Relaxed structures from a DFT study of interstitial F at the 30° Shockley partial in Ge (Fd-3m)

They can include metastable forms and reference structures, such as a clean host or a free molecule. Learned potentials proposed many of the starting structures, and made any amorphous part.

The defect in the dipole's cell (FGe576, charge -1), relaxed in r2SCAN:
577
Lattice="21.4749 -19.7064 0.976 20.3655 19.7064 -0.8394 0 0 16.0607" pbc="T T T"
Ge 12.515 9.427 -0.339
Ge 28.772 10.252 -0.283
Ge 17.226 6.145 -0.164
Ge 26.497 6.959 -0.19
Ge 19.527 9.417 -0.15
Ge 26.473 9.409 -0.198
Ge 14.854 10.241 -0.218
Ge 14.879 12.712 -0.195
Ge 21.945 2.859 -0.053
Ge 17.28 3.686 -0.095
Ge 24.248 3.683 -0.08
Ge 24.191 6.138 -0.136
Ge 19.548 6.958 -0.135
Ge 21.847 10.233 -0.146
Ge 21.853 12.692 -0.116
Ge 17.221 13.518 -0.125
Ge 24.169 13.513 -0.143
Ge 24.206 15.97 -0.077
Ge 17.281 15.979 -0.048
Ge 19.623 16.809 -0.022
Ge 19.748 -0.417 0.086
Ge 15.2 0.405 0.072
Ge 22.047 0.403 0.062
Ge 12.936 -0.43 0.153
Ge 12.97 -2.901 0.286
Ge 26.884 -2.861 0.269
Ge 29.329 -6.946 0.425
Ge 10.747 -6.304 0.46
Ge 31.664 -6.082 0.525
Ge 10.741 -3.897 0.459
Ge 31.664 -3.583 0.465
Ge 8.41 -7.024 0.583
Ge 6.142 -2.894 0.701
Ge 34.037 -2.815 0.873
Ge 6.207 -0.409 0.876
Ge 3.952 0.429 0.975
Ge 41.309 -0.425 1.115
Ge 39.029 0.415 1.177
Ge 4.233 2.888 1.202
Ge 6.603 3.688 1.281
Ge 34.294 -0.373 1.358
Ge 6.649 6.156 1.368
Ge 34.562 3.754 1.492
Ge 34.582 6.195 1.537
Ge 8.998 6.942 1.579
Ge 11.348 10.274 1.639
Ge 32.255 2.994 1.717
Ge 13.713 6.138 1.746
Ge 29.95 7.028 1.686
Ge 29.938 9.461 1.702
Ge 9.601 -0.653 1.793
Ge 11.435 2.811 1.753
Ge 13.755 3.672 1.831
Ge 27.666 6.153 1.809
Ge 16.042 6.96 1.826
Ge 16.03 9.424 1.804
Ge 25.315 10.227 1.819
Ge 25.313 12.677 1.845
Ge 18.459 2.862 1.938
Ge 25.42 2.867 1.931
Ge 20.772 3.68 1.943
Ge 27.716 3.697 1.86
Ge 20.714 6.137 1.883
Ge 23.028 6.954 1.872
Ge 23.003 9.409 1.859
Ge 18.36 10.237 1.854
Ge 18.376 12.698 1.885
Ge 20.703 13.517 1.902
Ge 30.105 -0.384 2.02
Ge 25.533 0.41 2.035
Ge 20.755 15.976 1.977
Ge 23.078 16.806 1.957
Ge 16.288 -0.42 2.134
Ge 23.24 -0.417 2.069
Ge 11.75 0.383 2.133
Ge 18.587 0.408 2.091
Ge 18.764 -16.817 2.19
Ge 21.086 -15.987 2.171
Ge 21.138 -13.528 2.247
Ge 21.067 -3.691 2.21
Ge 16.422 -2.876 2.225
Ge 23.379 -2.872 2.215
Ge 16.522 -12.692 2.305
Ge 23.464 -12.708 2.263
Ge 16.523 -10.241 2.332
Ge 23.481 -10.246 2.295
Ge 18.834 -9.421 2.292
Ge 25.81 -9.431 2.343
Ge 18.812 -6.967 2.279
Ge 25.799 -6.967 2.322
Ge 14.172 -6.165 2.347
Ge 21.124 -6.148 2.268
Ge 14.129 -3.711 2.292
Ge 28.085 -3.676 2.319
Ge 28.128 -6.142 2.404
Ge 9.582 -3.01 2.433
Ge 30.404 -2.812 2.4
Ge 32.26 0.639 2.362
Ge 30.494 -10.277 2.51
Ge 11.895 -9.46 2.457
Ge 11.882 -7.022 2.481
Ge 32.843 -6.944 2.569
Ge 7.255 -6.217 2.611
Ge 7.277 -3.778 2.655
Ge 35.193 -6.158 2.779
Ge 7.58 0.375 2.802
Ge 35.236 -3.689 2.859
Ge 37.61 -2.894 2.945
Ge 2.844 -0.427 2.977
Ge 0.565 0.416 3.039
Ge 37.915 -0.437 3.179
Ge 35.66 0.39 3.279
Ge 7.801 2.824 3.271
Ge 35.7 2.877 3.448
Ge 10.177 6.082 3.624
Ge 33.43 7.007 3.565
Ge 10.173 3.585 3.686
Ge 31.107 3.887 3.69
Ge 31.09 6.293 3.696
Ge 12.512 6.94 3.725
Ge 12.515 9.425 3.678
Ge 28.785 10.246 3.738
Ge 26.505 6.967 3.824
Ge 26.477 9.418 3.817
Ge 14.854 10.241 3.799
Ge 14.874 12.713 3.825
Ge 14.95 2.855 3.884
Ge 28.876 2.892 3.868
Ge 17.273 3.68 3.923
Ge 24.254 3.684 3.934
Ge 17.219 6.14 3.853
Ge 24.199 6.14 3.879
Ge 19.542 6.956 3.882
Ge 19.525 9.415 3.865
Ge 21.846 10.234 3.87
Ge 21.859 12.694 3.898
Ge 17.215 13.518 3.896
Ge 24.179 13.514 3.871
Ge 24.226 15.973 3.935
Ge 28.915 0.419 4.001
Ge 21.951 2.862 3.961
Ge 17.269 15.979 3.978
Ge 19.609 16.808 3.999
Ge 19.789 -0.414 4.091
Ge 26.646 -0.409 4.084
Ge 15.075 0.402 4.121
Ge 22.085 0.407 4.071
Ge 22.222 -16.817 4.17
Ge 17.634 -15.983 4.224
Ge 24.561 -15.986 4.194
Ge 17.594 -3.696 4.233
Ge 24.562 -3.694 4.246
Ge 19.896 -2.87 4.205
Ge 12.768 -0.455 4.232
Ge 17.67 -13.526 4.292
Ge 24.62 -13.525 4.274
Ge 19.985 -12.703 4.264
Ge 26.96 -12.713 4.341
Ge 19.993 -10.244 4.296
Ge 15.366 -9.424 4.349
Ge 22.313 -9.426 4.299
Ge 15.345 -6.974 4.342
Ge 22.293 -6.968 4.285
Ge 17.65 -6.15 4.288
Ge 24.615 -6.152 4.314
Ge 12.972 -2.903 4.309
Ge 26.877 -2.859 4.287
Ge 13.068 -10.268 4.431
Ge 26.987 -10.243 4.365
Ge 29.336 -6.944 4.439
Ge 29.326 -9.428 4.487
Ge 10.699 -6.172 4.485
Ge 31.675 -6.087 4.536
Ge 10.684 -3.71 4.492
Ge 31.688 -3.593 4.473
Ge 8.404 -7.016 4.604
Ge 6.186 -2.925 4.708
Ge 6.403 -0.458 4.826
Ge 34.08 -2.846 4.869
Ge 4.103 0.407 4.944
Ge 32.314 0.643 4.917
Ge 41.248 -0.427 5.169
Ge 38.97 0.412 5.244
Ge 4.255 2.877 5.206
Ge 34.458 -0.413 5.252
Ge 6.616 3.679 5.277
Ge 6.658 6.15 5.372
Ge 34.588 3.771 5.477
Ge 34.591 6.208 5.548
Ge 32.289 2.992 5.601
Ge 9.003 6.941 5.589
Ge 29.954 7.02 5.742
Ge 29.941 9.455 5.738
Ge 11.347 10.275 5.655
Ge 11.404 2.793 5.783
Ge 13.702 6.126 5.766
Ge 27.662 6.156 5.828
Ge 16.034 6.952 5.844
Ge 16.027 9.418 5.819
Ge 25.313 10.224 5.836
Ge 30.273 -0.356 5.933
Ge 13.738 3.654 5.852
Ge 27.708 3.703 5.871
Ge 20.716 6.138 5.896
Ge 23.028 6.954 5.884
Ge 23.001 9.408 5.873
Ge 18.359 10.232 5.869
Ge 18.379 12.694 5.899
Ge 25.308 12.673 5.867
Ge 20.706 13.516 5.915
Ge 18.463 2.864 5.95
Ge 25.416 2.868 5.951
Ge 20.774 3.682 5.956
Ge 20.761 15.976 5.986
Ge 23.087 16.808 5.964
Ge 16.323 -0.421 6.1
Ge 23.227 -0.417 6.108
Ge 18.611 0.409 6.075
Ge 25.518 0.412 6.087
Ge 18.757 -16.818 6.216
Ge 21.081 -15.984 6.194
Ge 21.066 -3.69 6.227
Ge 16.426 -2.877 6.232
Ge 23.377 -2.871 6.232
Ge 21.134 -13.525 6.266
Ge 16.53 -12.686 6.315
Ge 23.46 -12.701 6.282
Ge 16.526 -10.236 6.346
Ge 23.482 -10.24 6.311
Ge 18.837 -9.419 6.309
Ge 18.811 -6.965 6.299
Ge 25.809 -6.957 6.337
Ge 21.124 -6.147 6.286
Ge 14.135 -3.715 6.313
Ge 28.109 -3.655 6.33
Ge 11.575 0.357 6.257
Ge 11.896 -9.465 6.443
Ge 25.813 -9.423 6.361
Ge 11.886 -7.028 6.442
Ge 14.178 -6.169 6.354
Ge 28.141 -6.128 6.414
Ge 30.443 -2.794 6.401
Ge 30.495 -10.278 6.524
Ge 32.838 -6.945 6.59
Ge 7.247 -6.221 6.636
Ge 9.549 -3 6.583
Ge 7.254 -3.785 6.706
Ge 35.185 -6.158 6.802
Ge 35.225 -3.69 6.895
Ge 2.902 -0.424 6.938
Ge 7.396 0.413 6.927
Ge 37.588 -2.886 6.969
Ge 0.617 0.416 7.014
Ge 37.765 -0.417 7.227
Ge 9.532 -0.647 7.259
Ge 35.472 0.44 7.336
Ge 7.765 2.847 7.305
Ge 35.659 2.909 7.471
Ge 10.168 6.087 7.643
Ge 33.43 7.011 7.578
Ge 10.155 3.592 7.708
Ge 31.169 3.7 7.693
Ge 31.138 6.159 7.698
Ge 12.506 6.942 7.742
Ge 12.514 9.426 7.692
Ge 26.496 6.96 7.841
Ge 26.473 9.41 7.833
Ge 14.854 10.239 7.814
Ge 28.772 10.253 7.752
Ge 14.878 12.709 7.838
Ge 14.965 2.854 7.896
Ge 28.878 2.891 7.87
Ge 17.28 3.687 7.937
Ge 24.246 3.684 7.949
Ge 17.225 6.146 7.868
Ge 24.19 6.138 7.895
Ge 19.547 6.959 7.897
Ge 19.526 9.417 7.882
Ge 21.846 10.234 7.886
Ge 21.853 12.692 7.916
Ge 17.219 13.52 7.906
Ge 24.168 13.513 7.889
Ge 29.089 0.443 7.964
Ge 21.944 2.86 7.977
Ge 17.276 15.982 7.986
Ge 24.206 15.97 7.955
Ge 19.618 16.809 8.009
Ge 19.746 -0.417 8.116
Ge 26.776 -0.403 8.063
Ge 15.199 0.405 8.104
Ge 22.044 0.404 8.092
Ge 22.234 -16.817 8.18
Ge 17.614 -15.985 8.243
Ge 24.572 -15.989 8.2
Ge 17.586 -3.694 8.25
Ge 19.889 -2.871 8.222
Ge 12.935 -0.43 8.184
Ge 17.661 -13.526 8.31
Ge 24.626 -13.527 8.282
Ge 19.979 -12.704 8.282
Ge 19.994 -10.245 8.312
Ge 22.314 -9.424 8.316
Ge 22.3 -6.964 8.299
Ge 17.639 -6.15 8.305
Ge 24.623 -6.146 8.327
Ge 24.572 -3.685 8.257
Ge 12.97 -2.901 8.317
Ge 26.893 -2.857 8.297
Ge 26.966 -12.722 8.35
Ge 13.049 -10.249 8.447
Ge 26.988 -10.249 8.378
Ge 15.36 -9.43 8.366
Ge 15.334 -6.979 8.36
Ge 29.325 -9.429 8.501
Ge 29.331 -6.944 8.455
Ge 10.748 -6.304 8.491
Ge 10.741 -3.897 8.49
Ge 31.678 -3.587 8.496
Ge 8.41 -7.023 8.616
Ge 31.665 -6.083 8.555
Ge 6.142 -2.894 8.734
Ge 34.05 -2.814 8.89
Ge 6.207 -0.408 8.909
Ge 3.952 0.429 9.008
Ge 41.289 -0.424 9.146
Ge 39.001 0.412 9.212
Ge 4.233 2.888 9.234
Ge 34.214 -0.356 9.296
Ge 6.602 3.688 9.312
Ge 6.648 6.156 9.398
Ge 34.544 3.762 9.515
Ge 34.58 6.199 9.564
Ge 8.997 6.943 9.609
Ge 32.268 2.907 9.715
Ge 29.961 7.006 9.706
Ge 29.943 9.445 9.727
Ge 11.347 10.275 9.67
Ge 9.602 -0.654 9.825
Ge 11.435 2.811 9.784
Ge 13.713 6.138 9.777
Ge 27.669 6.15 9.836
Ge 16.029 9.425 9.837
Ge 13.755 3.672 9.862
Ge 27.716 3.695 9.887
Ge 20.715 6.136 9.914
Ge 16.041 6.961 9.859
Ge 23.028 6.954 9.903
Ge 23.003 9.408 9.89
Ge 18.359 10.238 9.885
Ge 25.315 10.226 9.85
Ge 18.374 12.7 9.916
Ge 25.314 12.676 9.876
Ge 20.701 13.518 9.933
Ge 30.19 -0.351 10.034
Ge 25.55 0.408 10.046
Ge 18.46 2.862 9.969
Ge 25.421 2.865 9.956
Ge 20.773 3.68 9.973
Ge 20.752 15.977 10.008
Ge 23.076 16.807 9.987
Ge 23.252 -0.417 10.089
Ge 18.587 0.407 10.122
Ge 18.759 -16.819 10.223
Ge 21.082 -15.988 10.203
Ge 21.069 -3.691 10.239
Ge 23.381 -2.872 10.242
Ge 16.288 -0.42 10.165
Ge 11.75 0.384 10.164
Ge 21.136 -13.529 10.277
Ge 16.521 -12.692 10.335
Ge 23.462 -12.708 10.294
Ge 23.481 -10.246 10.325
Ge 18.834 -9.421 10.322
Ge 18.813 -6.966 10.309
Ge 21.125 -6.147 10.297
Ge 14.129 -3.712 10.322
Ge 28.096 -3.67 10.345
Ge 16.422 -2.876 10.256
Ge 16.524 -10.242 10.362
Ge 25.81 -9.43 10.373
Ge 25.802 -6.965 10.352
Ge 14.172 -6.167 10.377
Ge 28.13 -6.138 10.433
Ge 30.41 -2.791 10.418
Ge 30.493 -10.277 10.54
Ge 11.896 -9.464 10.488
Ge 11.882 -7.025 10.511
Ge 9.583 -3.011 10.464
Ge 32.841 -6.944 10.6
Ge 7.255 -6.217 10.643
Ge 32.342 0.62 10.578
Ge 7.277 -3.778 10.686
Ge 35.189 -6.153 10.809
Ge 7.582 0.375 10.833
Ge 35.23 -3.685 10.888
Ge 37.601 -2.888 10.978
Ge 2.836 -0.426 11.007
Ge 0.554 0.416 11.067
Ge 37.861 -0.426 11.213
Ge 35.586 0.403 11.249
Ge 7.802 2.824 11.302
Ge 35.678 2.883 11.469
Ge 33.427 7 11.596
Ge 10.173 3.586 11.716
Ge 31.107 3.85 11.669
Ge 10.177 6.083 11.654
Ge 31.093 6.262 11.721
Ge 12.515 9.427 11.709
Ge 12.511 6.942 11.756
Ge 26.479 9.415 11.846
Ge 14.852 10.247 11.831
Ge 28.789 10.236 11.764
Ge 14.951 2.854 11.915
Ge 28.872 2.884 11.895
Ge 17.219 6.14 11.884
Ge 24.202 6.137 11.908
Ge 19.542 6.956 11.912
Ge 26.509 6.963 11.853
Ge 19.525 9.415 11.895
Ge 21.846 10.234 11.9
Ge 14.87 12.72 11.857
Ge 21.859 12.694 11.928
Ge 17.213 13.521 11.926
Ge 24.179 13.514 11.901
Ge 28.913 0.414 11.975
Ge 21.954 2.861 11.99
Ge 17.273 3.679 11.954
Ge 24.257 3.681 11.962
Ge 17.265 15.982 12.007
Ge 24.226 15.973 11.964
Ge 19.604 16.809 12.03
Ge 19.796 -0.414 12.119
Ge 26.648 -0.413 12.102
Ge 22.094 0.406 12.095
Ge 22.218 -16.818 12.201
Ge 24.558 -15.987 12.225
Ge 19.897 -2.87 12.235
Ge 15.075 0.402 12.152
Ge 17.619 -15.988 12.255
Ge 17.665 -13.529 12.323
Ge 24.619 -13.526 12.304
Ge 19.98 -12.706 12.295
Ge 19.991 -10.246 12.326
Ge 22.311 -9.428 12.329
Ge 22.292 -6.969 12.315
Ge 17.65 -6.151 12.318
Ge 24.614 -6.155 12.342
Ge 17.595 -3.697 12.263
Ge 24.561 -3.696 12.274
Ge 12.972 -2.904 12.339
Ge 26.876 -2.863 12.311
Ge 12.768 -0.456 12.263
Ge 26.959 -12.714 12.371
Ge 26.986 -10.244 12.395
Ge 15.364 -9.427 12.38
Ge 15.344 -6.976 12.372
Ge 13.066 -10.274 12.463
Ge 29.325 -9.429 12.517
Ge 29.334 -6.945 12.468
Ge 10.7 -6.175 12.515
Ge 10.684 -3.712 12.522
Ge 31.675 -3.588 12.494
Ge 8.406 -7.023 12.631
Ge 31.671 -6.083 12.566
Ge 6.185 -2.924 12.738
Ge 34.061 -2.842 12.894
Ge 6.402 -0.458 12.854
Ge 4.101 0.408 12.971
Ge 41.233 -0.425 13.195
Ge 4.255 2.878 13.236
Ge 34.433 -0.409 13.262
Ge 38.951 0.414 13.268
Ge 6.616 3.68 13.307
Ge 6.658 6.151 13.402
Ge 34.581 3.767 13.512
Ge 32.261 3.054 13.632
Ge 34.59 6.204 13.58
Ge 9.003 6.942 13.619
Ge 32.296 0.636 13.676
Ge 11.346 10.279 13.685
Ge 11.405 2.793 13.813
Ge 13.702 6.126 13.796
Ge 29.957 7.01 13.767
Ge 16.027 9.419 13.849
Ge 29.943 9.447 13.765
Ge 13.738 3.654 13.882
Ge 27.711 3.698 13.902
Ge 20.717 6.137 13.925
Ge 27.664 6.152 13.859
Ge 16.034 6.952 13.874
Ge 23.03 6.953 13.913
Ge 23.003 9.407 13.902
Ge 18.359 10.233 13.899
Ge 25.314 10.222 13.865
Ge 18.379 12.695 13.927
Ge 25.308 12.672 13.896
Ge 20.706 13.516 13.944
Ge 30.12 -0.408 13.963
Ge 18.465 2.863 13.98
Ge 25.417 2.865 13.981
Ge 20.776 3.68 13.985
Ge 20.761 15.976 14.014
Ge 23.087 16.808 13.993
Ge 16.326 -0.422 14.129
Ge 23.23 -0.418 14.137
Ge 18.615 0.408 14.103
Ge 25.521 0.409 14.112
Ge 18.747 -16.819 14.245
Ge 21.073 -15.986 14.224
Ge 21.13 -13.528 14.295
Ge 16.528 -12.686 14.346
Ge 23.456 -12.705 14.312
Ge 23.478 -10.244 14.341
Ge 18.836 -9.42 14.339
Ge 18.811 -6.965 14.329
Ge 21.123 -6.148 14.316
Ge 14.135 -3.716 14.343
Ge 21.067 -3.691 14.257
Ge 16.427 -2.878 14.262
Ge 23.377 -2.873 14.261
Ge 11.575 0.357 14.287
Ge 16.525 -10.237 14.377
Ge 25.808 -9.43 14.391
Ge 25.799 -6.966 14.367
Ge 14.178 -6.17 14.385
Ge 28.129 -6.143 14.445
Ge 28.087 -3.677 14.36
Ge 30.414 -2.822 14.428
Ge 11.896 -9.469 14.474
Ge 11.886 -7.031 14.473
Ge 30.495 -10.277 14.554
Ge 32.838 -6.939 14.619
Ge 9.549 -3 14.613
Ge 7.248 -6.223 14.663
Ge 7.254 -3.787 14.734
Ge 35.183 -6.144 14.834
Ge 35.219 -3.669 14.924
Ge 37.591 -2.882 15.001
Ge 2.902 -0.423 14.964
Ge 0.616 0.416 15.036
Ge 7.395 0.414 14.956
Ge 9.531 -0.648 15.287
Ge 37.778 -0.415 15.269
Ge 7.765 2.847 15.335
Ge 35.48 0.414 15.384
Ge 35.651 2.887 15.503
F 32.466 0.617 15.559
Ge 33.428 7.008 15.613
Ge 10.155 3.592 15.738
Ge 31.154 3.734 15.735
Ge 10.168 6.087 15.673
Ge 31.124 6.183 15.748
Ge 12.506 6.942 15.772
Ge 14.966 2.854 15.926
Ge 28.876 2.888 15.906
Ge 29.033 0.433 16.003
Ge 26.737 -0.406 16.115
Ge 22.233 -16.817 16.208
Ge 24.572 -15.989 16.229
Ge 17.603 -15.989 16.275
Ge 17.658 -13.53 16.341
Ge 24.625 -13.528 16.312
Ge 19.976 -12.707 16.313
Ge 19.992 -10.247 16.342
Ge 22.312 -9.427 16.346
Ge 22.296 -6.967 16.33
Ge 17.639 -6.15 16.335
Ge 17.587 -3.694 16.28
Ge 24.565 -3.69 16.29
Ge 19.889 -2.872 16.252
Ge 26.966 -12.722 16.38
Ge 26.988 -10.25 16.409
Ge 15.36 -9.43 16.397
Ge 15.334 -6.979 16.39
Ge 24.618 -6.15 16.358
Ge 13.05 -10.251 16.48
Ge 29.325 -9.431 16.532
